Relaxed structures from a DFT study of a Si dangling bond (backed by three Si) near the interface of Al2O3 on Si(001)

They can include metastable forms and reference structures, such as a clean host or a free molecule. Learned potentials proposed many of the starting structures, and made any amorphous part.

A reaction's end (Al54H5O94Si104, net moment 1 μB), relaxed in HSE06:
257
Lattice="10.8885 0 0 0 10.8885 0 0.0498 0.3116 31.9149" pbc="T T T"
O 1.402 4.217 0.094
O 4.019 7.068 0.14
Si 0.204 5.29 0.55
Si 5.093 5.898 0.546
Si 5.98 10.429 0.536
Si 8.355 2.579 0.565
Si 10.687 0.463 0.71
Si 2.524 3.181 0.748
Si 3.008 8.22 0.719
Si 7.663 8.809 0.873
Si 1.357 6.947 1.838
Si 6.847 1.342 1.856
Si 9.533 4.167 1.899
Si 6.766 6.939 1.886
Si 9.498 9.719 1.937
Si 1.397 1.558 2.018
Si 4.086 4.337 2.008
Si 4.261 9.674 1.995
Si 5.498 2.838 3.172
Si 8.18 5.582 3.201
Si 0.024 8.315 3.206
Si 2.814 0.148 3.26
Si 2.69 5.658 3.339
Si 8.189 0.152 3.37
Si 10.86 2.869 3.359
Si 5.501 8.269 3.377
Si 4.138 1.534 4.616
Si 6.829 4.215 4.575
Si 9.536 6.961 4.584
Si 1.396 9.675 4.585
Si 9.532 1.519 4.723
Si 1.361 4.252 4.669
Si 4.071 6.97 4.704
Si 6.854 9.644 4.702
Si 0.047 0.135 5.984
Si 5.474 0.156 6.002
Si 2.752 2.875 5.981
Si 8.167 2.903 6.017
Si 5.466 5.569 5.966
Si 10.89 5.62 5.995
Si 2.72 8.341 6.016
Si 8.218 8.291 6.022
Si 1.395 1.502 7.348
Si 4.113 4.229 7.338
Si 6.828 6.927 7.349
Si 6.827 1.52 7.374
Si 9.54 4.256 7.364
Si 1.372 6.971 7.367
Si 4.096 9.689 7.361
Si 9.584 9.671 7.353
Si 2.74 0.146 8.724
Si 8.219 0.148 8.703
Si 0.018 2.867 8.698
Si 5.458 2.887 8.712
Si 2.76 5.595 8.694
Si 8.19 5.6 8.731
Si 0.032 8.332 8.729
Si 5.469 8.31 8.698
Si 1.39 4.232 10.041
Si 6.854 9.668 10.049
Si 4.105 1.514 10.051
Si 9.559 1.508 10.097
Si 6.833 4.231 10.077
Si 4.122 6.942 10.076
Si 9.549 6.987 10.069
Si 1.381 9.679 10.104
Si 5.512 0.18 11.371
Si 2.731 2.851 11.397
Si 8.166 2.859 11.445
Si 0.034 5.617 11.376
Si 5.523 5.614 11.449
Si 2.749 8.295 11.427
Si 0.019 0.143 11.484
Si 8.197 8.324 11.45
Si 4.151 4.178 12.699
Si 9.531 4.291 12.711
Si 4.175 9.686 12.676
Si 1.394 1.52 12.82
Si 6.822 1.484 12.84
Si 1.372 6.933 12.788
Si 6.893 6.965 12.862
Si 9.512 9.682 12.858
Si 2.813 5.52 14.012
Si 10.833 2.943 14.062
Si 5.518 8.421 14.106
Si 2.852 10.991 14.064
Si 5.443 2.865 14.167
Si 8.269 5.572 14.23
Si 10.87 8.275 14.17
Si 8.144 0.148 14.276
Si 4.145 6.966 15.265
Si 1.432 4.191 15.365
Si 1.436 9.668 15.366
Si 9.493 1.655 15.521
Si 6.826 4.194 15.535
Si 4.099 1.472 15.557
Si 9.594 6.939 15.688
Si 6.764 9.681 15.713
Si 0.464 0.606 16.401
Si 2.155 2.283 16.561
Si 5.691 5.902 16.646
Si 2.667 8.13 16.618
Si 0.514 5.802 16.765
Si 7.952 2.725 17.04
Si 7.97 8.101 17.025
Si 5.599 0.431 17.086
O 1.563 7.016 17.156
O 6.848 6.911 17.283
O 6.97 1.378 17.504
H 0.158 0.318 17.831
H 4.913 5.354 17.773
O 3.587 8.706 17.8
O 2.185 2.352 18.224
O 0.441 5.037 18.214
O 8.513 8.755 18.392
O 8.281 3.34 18.471
O 5.205 0.372 18.723
Al 1.077 3.62 19.247
Al 1.615 0.849 19.282
O 1.492 10.028 19.289
Al 7.031 0.884 19.401
Al 3.732 8.26 19.456
O 8.787 0.6 19.604
O 2.514 4.663 19.597
O 5.429 7.601 19.618
O 0.35 2.049 19.68
O 5.422 4.688 19.833
Al 1.169 6.038 19.754
O 7.923 5.604 19.859
Al 8.648 9.628 19.931
Al 6.262 6.144 20.045
O 2.249 7.469 20.004
Al 7.635 3.767 20.141
O 10.696 7.191 20.095
O 6.586 2.286 20.314
O 6.912 10.163 20.318
Al 4.451 0.207 20.403
Al 0.858 8.771 20.354
O 2.907 1.051 20.494
Al 9.839 1.595 20.623
Al 3.912 4.415 20.584
O 0.304 4.663 20.587
Al 9.124 6.623 20.698
O 4.291 9.402 20.687
O 10.169 9.609 20.807
Al 6.027 8.712 20.965
O 8.08 8.096 21.08
O 9.074 3.123 21.155
O 4.146 3.024 21.639
O 6.121 6.593 21.794
O 5.231 0.726 21.918
O 10.631 0.916 22.029
O 3.416 5.481 22.016
Al 2.833 1.884 22.058
Al 5.864 2.49 22.063
O 6.941 4.042 22.056
Al 10.443 4.432 22.145
O 1.379 9.194 22.113
O 9.095 5.681 22.223
O 1.553 3.09 22.398
Al 10.647 10.024 22.511
O 6.22 9.126 22.731
Al 4.667 6.451 22.756
O 7.374 1.658 22.907
Al 8.221 8.428 22.882
Al 6.673 10.919 22.89
Al 8.339 3.107 22.96
Al 2.182 4.628 22.984
O 0.725 5.586 23.071
Al 7.236 5.56 23.094
O 3.993 7.954 23.248
O 10.008 8.29 23.185
O 8.358 10.206 23.22
O 2.191 0.855 23.32
O 10.085 3.149 23.428
Al 2.437 8.753 23.401
Al 0.444 1.789 23.498
O 7.667 7.132 23.946
O 5.313 2.725 23.977
O 5.5 5.556 23.991
Al 10.919 6.982 23.958
O 10.74 10.825 24.234
O 7.989 4.342 24.299
Al 4.998 9.162 24.263
O 2.999 4.144 24.451
O 5.741 10.815 24.485
O 1.484 7.828 24.574
Al 4.765 4.194 24.711
O 3.214 9.724 24.732
Al 9.127 10.476 24.808
Al 2.177 0.437 25.075
Al 5.107 1.412 25.091
O 1.07 2.04 25.286
O 10.281 6.162 25.384
Al 8.899 5.056 25.591
Al 7.409 7.659 25.633
O 5.723 8.277 25.629
O 8.558 9.03 25.649
O 3.473 1.562 25.673
Al 2.346 3.136 25.85
O 8.521 0.568 26.179
Al 2.06 8.45 26.175
O 7.725 6.073 26.426
O 1.475 10.232 26.425
O 4.515 4.326 26.488
O 5.886 1.983 26.587
O 1.857 4.874 26.625
O 3.509 7.418 26.746
O 9.89 4.216 26.817
Al 0.275 5.764 26.965
Al 3.419 5.689 27.059
Al 7.368 1.355 27.209
O 0.881 7.54 27.206
Al 8.237 9.752 27.299
Al 5.219 8.096 27.404
O 7.284 8.271 27.619
O 2.785 2.848 27.719
Al 4.752 2.853 27.697
Al 0.429 10.876 27.708
O 9.961 9.728 27.853
Al 9.691 2.98 28.002
Al 7.649 6.582 28.148
O 7.983 2.645 28.183
O 10.63 1.518 28.332
O 5.695 6.543 28.27
O 7.098 10.867 28.256
O 9.521 6.816 28.4
Al 10.639 8.148 28.416
O 4.727 9.417 28.363
O 0.55 5.219 28.712
O 4.452 1.335 28.81
Al 1.941 4.181 28.791
O 3.356 5.26 28.831
O 1.793 10.92 28.935
Al 2.72 1.518 28.954
O 5.64 3.776 28.956
Al 5.476 10.732 29.142
O 7.998 5.245 29.299
Al 5.032 5.398 29.417
Al 7.321 3.653 29.539
Al 9.85 5.404 29.617
O 9.916 3.511 29.687
O 1.668 2.698 29.856
O 0.329 8.689 29.923
Al 10.881 2.094 30.189
H 8.268 9.766 30.175
O 8.518 8.875 30.438
Al 1.351 9.951 30.383
H 9.5 8.86 30.483
O 5.758 10.871 30.858
O 5.514 5.547 31.044
O 0.417 0.468 31.059
O 7.548 3.172 31.16
O 10.302 6.027 31.168
O 2.575 9.507 31.448
H 3.361 2.846 31.578
O 9.778 1.991 31.899

A reaction's end (Al54H5O94Si104, net moment 1 μB), relaxed in HSE06:
257
Lattice="10.8885 0 0 0 10.8885 0 0.0498 0.3116 31.9149" pbc="T T T"
O 1.459 4.237 0.075
O 4.064 7.023 0.186
Si 8.472 2.49 0.498
Si 0.236 5.279 0.537
Si 6.022 10.413 0.478
Si 5.141 5.861 0.556
Si 3.042 8.227 0.61
Si 7.78 8.758 0.63
Si 0.091 0.132 0.741
Si 2.551 3.169 0.734
H 1.05 9.822 0.965
Si 6.895 1.329 1.815
Si 1.373 6.981 1.779
Si 6.83 6.965 1.833
Si 9.557 4.136 1.868
Si 4.269 9.686 1.932
Si 1.403 1.569 2.011
Si 4.111 4.313 2.007
Si 9.448 9.737 1.957
Si 5.536 2.812 3.148
Si 2.848 0.169 3.228
Si 8.215 5.574 3.162
Si 0.01 8.315 3.167
Si 10.885 2.873 3.344
Si 2.698 5.665 3.291
Si 5.519 8.275 3.319
Si 8.154 0.14 3.385
Si 6.857 4.21 4.538
Si 1.415 9.673 4.527
Si 4.168 1.526 4.602
Si 1.375 4.261 4.645
Si 9.562 6.947 4.561
Si 4.099 6.966 4.646
Si 9.545 1.507 4.684
Si 6.831 9.638 4.706
Si 0.072 0.123 5.949
Si 5.488 5.561 5.931
Si 5.476 0.151 6.016
Si 2.775 2.876 5.955
Si 8.188 2.892 5.993
Si 0.019 5.614 5.989
Si 2.747 8.341 5.971
Si 8.233 8.275 5.996
Si 1.402 1.506 7.314
Si 4.124 4.238 7.311
Si 9.55 4.251 7.344
Si 6.833 6.927 7.321
Si 1.392 6.979 7.333
Si 9.591 9.675 7.317
Si 6.84 1.525 7.357
Si 4.091 9.687 7.351
Si 2.738 0.148 8.712
Si 8.234 0.148 8.688
Si 0.031 2.862 8.685
Si 5.47 2.891 8.697
Si 2.774 5.598 8.677
Si 8.199 5.596 8.714
Si 0.046 8.333 8.706
Si 5.478 8.307 8.686
Si 4.106 1.522 10.029
Si 1.395 4.24 10.019
Si 9.554 6.994 10.042
Si 6.86 9.675 10.029
Si 9.563 1.513 10.081
Si 6.835 4.24 10.062
Si 4.125 6.948 10.061
Si 1.376 9.689 10.089
Si 5.515 0.185 11.358
Si 2.736 2.857 11.389
Si 8.17 2.865 11.438
Si 0.038 5.62 11.363
Si 5.525 5.618 11.445
Si 2.753 8.303 11.418
Si 8.205 8.329 11.44
Si 0.018 0.148 11.48
Si 4.151 4.185 12.693
Si 9.531 4.301 12.699
Si 4.175 9.698 12.665
Si 1.393 1.53 12.808
Si 6.817 1.494 12.828
Si 1.371 6.942 12.773
Si 6.894 6.974 12.849
Si 9.509 9.693 12.851
Si 2.81 5.527 14.012
Si 10.829 2.949 14.06
Si 5.52 8.432 14.104
Si 2.853 11.003 14.061
Si 5.44 2.872 14.172
Si 8.269 5.578 14.226
Si 10.872 8.282 14.165
Si 8.136 0.157 14.273
Si 4.149 6.971 15.256
Si 1.431 4.193 15.361
Si 1.438 9.679 15.355
Si 9.486 1.661 15.515
Si 6.83 4.2 15.532
Si 4.093 1.482 15.561
Si 9.593 6.949 15.677
Si 6.759 9.697 15.713
Si 0.452 0.605 16.402
Si 2.143 2.285 16.573
Si 5.692 5.91 16.648
Si 2.672 8.14 16.616
Si 0.513 5.809 16.762
Si 7.973 8.113 17.024
Si 5.59 0.444 17.105
Si 7.948 2.728 17.053
O 1.562 7.026 17.123
O 6.85 6.924 17.258
O 6.962 1.387 17.507
H 0.132 0.301 17.823
H 4.921 5.357 17.777
O 3.589 8.704 17.801
O 2.173 2.356 18.229
O 0.439 5.049 18.204
O 8.522 8.762 18.384
O 8.289 3.351 18.473
O 5.187 0.384 18.73
Al 1.605 0.856 19.304
Al 1.042 3.631 19.266
O 1.477 10.037 19.283
Al 7.021 0.88 19.428
Al 3.734 8.254 19.462
O 8.777 0.6 19.611
O 2.478 4.663 19.628
O 5.43 7.599 19.621
O 0.329 2.05 19.674
O 5.38 4.707 19.83
Al 1.15 6.046 19.777
O 7.909 5.602 19.874
Al 8.641 9.62 19.941
O 2.238 7.474 19.993
Al 6.248 6.138 20.08
O 10.684 7.204 20.104
Al 7.648 3.766 20.164
O 6.58 2.3 20.312
O 6.903 10.146 20.297
Al 4.433 0.21 20.425
Al 0.852 8.783 20.366
O 2.891 1.057 20.513
Al 9.83 1.586 20.638
Al 3.888 4.424 20.606
O 0.238 4.682 20.569
Al 9.122 6.61 20.724
O 4.283 9.402 20.688
O 10.163 9.618 20.812
Al 6.021 8.709 20.979
O 8.078 8.093 21.09
O 9.07 3.112 21.166
O 4.134 3.024 21.645
O 6.109 6.605 21.813
O 5.246 0.723 21.913
O 10.634 0.916 22.031
O 3.408 5.495 22.028
Al 2.792 1.92 22.065
Al 5.855 2.493 22.079
O 6.935 4.048 22.061
O 1.373 9.199 22.121
Al 10.457 4.419 22.165
O 9.09 5.667 22.243
O 1.518 3.14 22.356
Al 10.632 10.024 22.526
O 6.216 9.133 22.738
Al 4.66 6.454 22.784
O 7.373 1.662 22.906
Al 8.208 8.43 22.901
Al 6.672 10.924 22.915
Al 8.333 3.112 22.979
Al 2.176 4.643 23.001
O 0.722 5.603 23.07
Al 7.23 5.559 23.123
O 9.998 8.29 23.191
O 8.356 10.208 23.23
O 2.165 0.901 23.334
O 3.984 7.955 23.266
O 10.077 3.142 23.444
Al 2.43 8.764 23.42
Al 0.414 1.767 23.535
O 5.306 2.717 23.977
O 5.492 5.542 24.004
Al 10.91 6.987 23.975
O 7.655 7.136 23.967
O 10.721 10.835 24.234
O 7.978 4.339 24.316
Al 4.985 9.173 24.282
O 2.996 4.109 24.436
O 5.746 10.821 24.5
O 1.473 7.841 24.591
Al 4.753 4.181 24.729
O 3.224 9.772 24.695
Al 9.112 10.487 24.833
Al 2.176 0.446 25.092
Al 5.095 1.414 25.106
O 1.057 2.042 25.302
O 10.265 6.158 25.387
Al 8.887 5.052 25.614
O 5.703 8.269 25.642
O 3.465 1.571 25.702
Al 7.395 7.665 25.664
O 8.526 9.051 25.676
Al 2.321 3.154 25.874
O 8.543 0.612 26.172
Al 2.006 8.426 26.221
O 7.716 6.073 26.445
O 1.445 10.211 26.406
O 4.481 4.318 26.5
O 5.881 2.008 26.581
O 1.847 4.906 26.555
O 9.887 4.216 26.83
O 3.475 7.413 26.768
Al 0.281 5.739 26.959
Al 3.385 5.68 27.085
Al 7.366 1.368 27.191
O 0.828 7.524 27.231
Al 5.192 8.083 27.418
Al 8.219 9.744 27.351
O 7.267 8.257 27.648
Al 4.722 2.838 27.703
O 2.726 2.868 27.742
Al 0.408 10.859 27.719
O 9.941 9.708 27.894
Al 9.702 2.959 28.011
O 7.986 2.639 28.182
Al 7.626 6.565 28.176
O 7.053 10.873 28.203
O 10.638 1.507 28.328
O 5.668 6.526 28.279
O 4.706 9.412 28.356
O 9.471 6.831 28.481
Al 10.616 8.135 28.481
O 0.551 5.212 28.708
O 4.411 1.327 28.783
Al 2.673 1.498 28.948
Al 1.92 4.156 28.902
O 3.336 5.241 28.859
O 1.801 10.873 28.889
O 5.626 3.749 28.963
Al 5.457 10.733 29.119
O 7.972 5.216 29.31
Al 5.025 5.369 29.426
Al 7.314 3.617 29.547
Al 9.831 5.38 29.622
O 9.923 3.508 29.684
O 1.654 2.663 29.91
O 0.349 8.63 29.974
Al 10.839 2.061 30.27
Al 1.395 9.899 30.361
O 5.736 10.912 30.829
H 9.316 8.527 30.924
O 0.468 0.428 30.989
O 8.367 8.699 31.023
O 5.531 5.505 31.051
O 7.566 3.124 31.163
O 10.304 5.998 31.173
O 2.782 9.388 31.199
H 3.406 2.84 31.577
O 9.868 1.967 31.869
